Relaxed surfaces of NaW7Ti2N36Si18 (P-6m2)

Miller indices refer to the conventional cell with roughly a = 8.7 Å, c = 11.1 Å. A slab's termination, or an adsorbate's site, needn't be the most stable one. Unless it was free, the lattice is the bulk crystal's, which may come from another functional.

A (0001) slab (36 N, 1 Na, 18 Si, 2 Ti and 7 W atoms, net moment 0.4 μB), relaxed in r2SCAN with the first 27 atoms held:
64
Lattice="8.7093 0 0 -4.3546 7.5424 0 0 0 23.9672" pbc="T T F"
W 0 0 10.91
W 2.904 0.009 10.91
W 5.806 0.009 10.91
W 1.46 2.51 10.91
Ti 4.355 2.514 10.91
W 7.249 2.51 10.91
Ti 0 5.028 10.91
W 2.911 5.023 10.91
W 5.798 5.023 10.91
N 0 1.674 12.147
N 2.883 1.664 12.146
N 5.826 1.664 12.146
N -1.473 4.178 12.134
N 1.473 4.178 12.134
N 4.355 4.214 12.146
N -2.905 6.706 12.147
N 0 6.729 12.134
N 2.905 6.706 12.147
Si 0 1.688 13.86
Si 2.908 1.679 13.871
Si 5.801 1.679 13.871
Si -1.454 4.189 13.858
Si 1.454 4.189 13.858
Si 4.355 4.184 13.871
Si -2.893 6.699 13.86
Si 0 6.708 13.858
Si 2.893 6.699 13.86
N 1.453 0.839 7.447
N 7.257 0.839 7.447
N 4.355 5.865 7.447
N 4.355 0.839 7.457
N 0 3.354 7.461
N 2.904 3.352 7.457
N 5.806 3.352 7.457
N -1.45 5.865 7.461
N 1.45 5.865 7.461
Si 0 1.677 7.928
Si -2.903 6.704 7.928
Si 2.903 6.704 7.928
Si 2.905 1.677 7.954
Si 5.804 1.677 7.954
Si -1.453 4.189 7.958
Si 1.453 4.189 7.958
Si 4.355 4.188 7.954
Si 0 6.706 7.958
N 0 1.678 9.671
N 2.89 1.668 9.689
N 5.82 1.668 9.689
N -1.474 4.177 9.691
N 1.474 4.177 9.691
N 4.355 4.206 9.689
N -2.902 6.704 9.671
N 0 6.73 9.691
N 2.902 6.704 9.671
N 1.435 0.828 14.444
N 4.355 0.836 14.409
N 7.275 0.828 14.444
N 0 3.349 14.395
N 2.902 3.353 14.409
N 5.808 3.353 14.409
N -1.454 5.868 14.395
N 1.454 5.868 14.395
N 4.355 5.886 14.444
Na 0 0 16.327

A (0001) slab (72 N, 2 Na, 36 Si, 4 Ti and 14 W atoms, net moment 0.7 μB), relaxed in r2SCAN:
128
Lattice="8.7093 0 0 0 15.0849 0 0 0 26.1147" pbc="T T F"
Na 0 15.081 7.62
N 1.434 0.826 9.558
N 4.355 0.835 9.583
N 7.275 0.826 9.558
N 0 3.345 9.593
N 2.901 3.347 9.579
N 5.808 3.347 9.579
N 1.449 5.862 9.584
N 4.355 5.863 9.567
N 7.261 5.862 9.584
N 0 8.383 9.583
N 2.901 8.384 9.572
N 5.808 8.384 9.572
N 1.451 10.901 9.587
N 4.355 10.903 9.595
N 7.259 10.901 9.587
N 0 13.43 9.562
N 2.901 13.413 9.604
N 5.809 13.413 9.604
Si 0 1.693 10.13
Si 2.911 1.682 10.106
Si 5.798 1.682 10.106
Si 1.456 4.193 10.105
Si 4.355 4.189 10.093
Si 7.254 4.193 10.105
Si 0 6.707 10.096
Si 2.902 6.705 10.061
Si 5.807 6.705 10.061
Si 1.448 9.219 10.097
Si 4.355 9.219 10.067
Si 7.261 9.219 10.097
Si 0 11.722 10.11
Si 2.903 11.727 10.118
Si 5.807 11.727 10.118
Si 1.465 14.239 10.137
Si 7.244 14.239 10.137
Si 4.355 14.25 10.127
N 0 1.667 11.834
N 2.882 1.66 11.823
N 5.828 1.66 11.823
N 1.471 4.173 11.827
N 4.355 4.2 11.818
N 7.238 4.173 11.827
N 0 6.729 11.821
N 2.9 6.703 11.795
N 5.809 6.703 11.795
N 1.463 9.216 11.823
N 4.355 9.225 11.801
N 7.247 9.216 11.823
N 2.881 11.726 11.838
N 5.828 11.726 11.838
N 0 11.761 11.829
N 1.446 14.249 11.84
N 7.263 14.249 11.84
N 4.355 14.27 11.844
Ti 0 5.028 13.048
W 2.913 5.024 13.042
W 5.797 5.024 13.042
W 4.355 7.542 13.03
W 1.452 7.553 13.042
W 7.257 7.553 13.042
W 0 0 13.085
W 2.902 0.011 13.073
W 5.807 0.011 13.073
W 1.46 2.508 13.064
Ti 4.355 2.514 13.055
W 7.249 2.508 13.064
Ti 0 10.057 13.06
W 2.895 10.051 13.051
W 5.815 10.051 13.051
W 1.442 12.566 13.072
Ti 4.355 12.571 13.067
W 7.267 12.566 13.072
N 0 1.683 14.314
N 2.892 1.674 14.291
N 5.817 1.674 14.291
N 1.474 4.184 14.276
N 4.355 4.218 14.285
N 7.235 4.184 14.276
N 0 6.728 14.271
N 2.908 6.707 14.275
N 5.801 6.707 14.275
N 1.473 9.202 14.291
N 4.355 9.209 14.281
N 7.236 9.202 14.291
N 0 11.742 14.297
N 2.884 11.715 14.288
N 5.825 11.715 14.288
N 1.455 14.245 14.319
N 7.255 14.245 14.319
N 4.355 14.272 14.294
Si 0 1.676 16.047
Si 2.906 1.676 16.018
Si 5.803 1.676 16.018
Si 1.452 4.185 15.997
Si 4.355 4.179 16.005
Si 7.257 4.185 15.997
Si 0 6.708 15.988
Si 2.889 6.696 15.978
Si 5.82 6.696 15.978
Si 1.444 9.225 16.009
Si 4.355 9.235 15.984
Si 7.265 9.225 16.009
Si 0 11.731 16.022
Si 2.899 11.735 16.01
Si 5.81 11.735 16.01
Si 4.355 14.249 16.019
Si 1.452 14.247 16.054
Si 7.257 14.247 16.054
N 1.453 0.841 16.543
N 4.355 0.84 16.532
N 7.256 0.841 16.543
N 0 3.36 16.52
N 2.904 3.359 16.528
N 5.805 3.359 16.528
N 1.454 5.87 16.511
N 7.255 5.87 16.511
N 0 8.377 16.532
N 1.453 10.889 16.536
N 4.355 10.887 16.521
N 7.256 10.889 16.536
N 0 13.406 16.547
N 2.906 13.404 16.531
N 5.803 13.404 16.531
N 4.355 5.887 16.553
N 2.92 8.369 16.557
N 5.789 8.369 16.557
Na 4.355 7.539 18.494
